Relaxed crystal structures

Mn4Co7Si4 (P-43m), relaxed in r2SCAN:
{"group": "P-43m", "cell": {"a": 5.544}, "sites": [["Co", "1b", 0.5, 0.5, 0.5], ["Co", "3c", 0, 0.5, 0.5], ["Co", "3d", 0.5, 0, 0], ["Mn", "4e", 0.2376, 0.2376, 0.2376], ["Si", "4e", 0.7491, 0.7491, 0.7491]]}

Co7Si3 (R-3m), relaxed in r2SCAN:
{"group": "R-3m", "cell": {"a": 3.904, "c": 24.052}, "sites": [["Co", "3a", 0, 0, 0], ["Co", "6c", 0, 0, 0.1001], ["Co", "6c", 0, 0, 0.1997], ["Si", "6c", 0, 0, 0.2972], ["Co", "6c", 0, 0, 0.3977], ["Si", "3b", 0, 0, 0.5]]}

MnCo3Si2 (P-3m1), relaxed in r2SCAN:
{"group": "P-3m1", "cell": {"a": 3.922, "c": 4.864}, "sites": [["Co", "1a", 0, 0, 0], ["Mn", "1b", 0, 0, 0.5], ["Si", "2d", "1/3", "2/3", 0.1839], ["Co", "2d", "1/3", "2/3", 0.6834]]}

Co5Si2 (R-3m), relaxed in r2SCAN:
{"group": "R-3m", "cell": {"a": 3.908, "c": 33.651}, "sites": [["Co", "3a", 0, 0, 0], ["Co", "6c", 0, 0, 0.0718], ["Co", "6c", 0, 0, 0.1432], ["Si", "6c", 0, 0, 0.2153], ["Co", "6c", 0, 0, 0.2876], ["Si", "6c", 0, 0, 0.3593], ["Co", "6c", 0, 0, 0.429], ["Co", "3b", 0, 0, 0.5]]}

Co5Si2 (R-3m), relaxed in PBE:
{"group": "R-3m", "cell": {"a": 3.933, "c": 33.972}, "sites": [["Co", "3a", 0, 0, 0], ["Co", "6c", 0, 0, 0.0719], ["Co", "6c", 0, 0, 0.1432], ["Si", "6c", 0, 0, 0.2151], ["Co", "6c", 0, 0, 0.2886], ["Si", "6c", 0, 0, 0.36], ["Co", "6c", 0, 0, 0.4291], ["Co", "3b", 0, 0, 0.5]]}

Co5Si2 (P-3m1), relaxed in r2SCAN:
{"group": "P-3m1", "cell": {"a": 3.868, "c": 11.953}, "sites": [["Co", "2c", 0, 0, 0.1988], ["Co", "2d", "1/3", "2/3", 0.0642], ["Co", "2d", "1/3", "2/3", 0.4529], ["Co", "2d", "1/3", "2/3", 0.6569], ["Co", "2d", "1/3", "2/3", 0.8592], ["Si", "1a", 0, 0, 0], ["Si", "1b", 0, 0, 0.5], ["Si", "2d", "1/3", "2/3", 0.2639]]}

Co5Si2 (C2/m), relaxed in r2SCAN:
{"group": "C2/m", "cell": {"a": 11.877, "b": 3.897, "c": 8.322, "beta": 129.11}, "sites": [["Co", "2a", 0, 0, 0], ["Co", "2d", 0, 0.5, 0.5], ["Co", "4i", 0.1423, 0, 0.5698], ["Co", "4i", 0.0753, 0, 0.7893], ["Co", "4i", 0.3541, 0, 0.9314], ["Co", "4i", 0.2142, 0, 0.3602], ["Si", "4i", 0.282, 0, 0.148], ["Si", "4i", 0.5705, 0, 0.2793]]}
